Relaxed structures: TaS2

In TaS2, one Ta atom in 12 (site 1 of 2) was replaced by V, Nb or Sb. All runs used one cell of 36 atoms, in which the atoms and the lattice relaxed.

V substituting for Ta (site 1 of 2) in TaS2 (P63/mmc), 1 in 12, spin-polarized, relaxed in r2SCAN+D3(BJ):
{"group": "P-31m", "cell": {"a": 5.795, "c": 23.76}, "sites": [["S", "6k", 0, 0.3315, 0.9378], ["S", "6k", 0, 0.3333, 0.3144], ["S", "6k", 0, 0.3333, 0.5641], ["S", "6k", 0, 0.3334, 0.1845], ["Ta", "1b", 0, 0, 0.5], ["Ta", "2c", "1/3", "2/3", 0], ["Ta", "2d", "1/3", "2/3", 0.5], ["Ta", "2e", 0, 0, 0.2494], ["Ta", "4h", "1/3", "2/3", 0.2494], ["V", "1a", 0, 0, 0]]}

V substituting for Ta (site 1 of 2) in TaS2 (P63/mmc), 1 in 12, spin-polarized, relaxed in rVV10:
{"group": "P-31m", "cell": {"a": 5.856, "c": 23.842}, "sites": [["S", "6k", 0, 0.3277, 0.9371], ["S", "6k", 0, 0.3333, 0.315], ["S", "6k", 0, 0.3333, 0.565], ["S", "6k", 0, 0.3335, 0.1836], ["Ta", "1b", 0, 0, 0.5], ["Ta", "2c", "1/3", "2/3", 0], ["Ta", "2d", "1/3", "2/3", 0.5], ["Ta", "2e", 0, 0, 0.2493], ["Ta", "4h", "1/3", "2/3", 0.2493], ["V", "1a", 0, 0, 0]]}

Nb substituting for Ta (site 1 of 2) in TaS2 (P63/mmc), 1 in 12, relaxed in r2SCAN+D3(BJ):
{"group": "P-31m", "cell": {"a": 5.787, "c": 23.747}, "sites": [["Nb", "1a", 0, 0, 0], ["S", "6k", 0, 0.3333, 0.1851], ["S", "6k", 0, 0.3333, 0.5642], ["S", "6k", 0, 0.3334, 0.3149], ["S", "6k", 0, 0.3359, 0.9356], ["Ta", "1b", 0, 0, 0.5], ["Ta", "2c", "1/3", "2/3", 0], ["Ta", "2d", "1/3", "2/3", 0.5], ["Ta", "2e", 0, 0, 0.25], ["Ta", "4h", "1/3", "2/3", 0.25]]}

Nb substituting for Ta (site 1 of 2) in TaS2 (P63/mmc), 1 in 12, relaxed in rVV10:
{"group": "P-31m", "cell": {"a": 5.862, "c": 23.882}, "sites": [["Nb", "1a", 0, 0, 0], ["S", "6k", 0, 0.3333, 0.1844], ["S", "6k", 0, 0.3333, 0.5648], ["S", "6k", 0, 0.3334, 0.3155], ["S", "6k", 0, 0.3357, 0.935], ["Ta", "1b", 0, 0, 0.5], ["Ta", "2c", "1/3", "2/3", 0], ["Ta", "2d", "1/3", "2/3", 0.5], ["Ta", "2e", 0, 0, 0.25], ["Ta", "4h", "1/3", "2/3", 0.2499]]}

Sb substituting for Ta (site 1 of 2) in TaS2 (P63/mmc), 1 in 12, relaxed in r2SCAN+D3(BJ):
{"group": "P-31m", "cell": {"a": 5.876, "c": 23.526}, "sites": [["S", "6k", 0, 0.3332, 0.3141], ["S", "6k", 0, "1/3", 0.5639], ["S", "6k", 0, 0.3335, 0.1844], ["S", "6k", 0, 0.3522, 0.9353], ["Sb", "1a", 0, 0, 0], ["Ta", "1b", 0, 0, 0.5], ["Ta", "2c", "1/3", "2/3", 0], ["Ta", "2d", "1/3", "2/3", 0.5], ["Ta", "2e", 0, 0, 0.2492], ["Ta", "4h", "1/3", "2/3", 0.2494]]}

Sb substituting for Ta (site 1 of 2) in TaS2 (P63/mmc), 1 in 12, relaxed in rVV10:
{"group": "P-31m", "cell": {"a": 5.959, "c": 23.633}, "sites": [["S", "6k", 0, 0.3333, 0.3149], ["S", "6k", 0, 0.3333, 0.5645], ["S", "6k", 0, 0.3334, 0.184], ["S", "6k", 0, 0.3575, 0.9343], ["Sb", "1a", 0, 0, 0], ["Ta", "1b", 0, 0, 0.5], ["Ta", "2c", "1/3", "2/3", 0], ["Ta", "2d", "1/3", "2/3", 0.5], ["Ta", "2e", 0, 0, 0.2494], ["Ta", "4h", "1/3", "2/3", 0.2495]]}
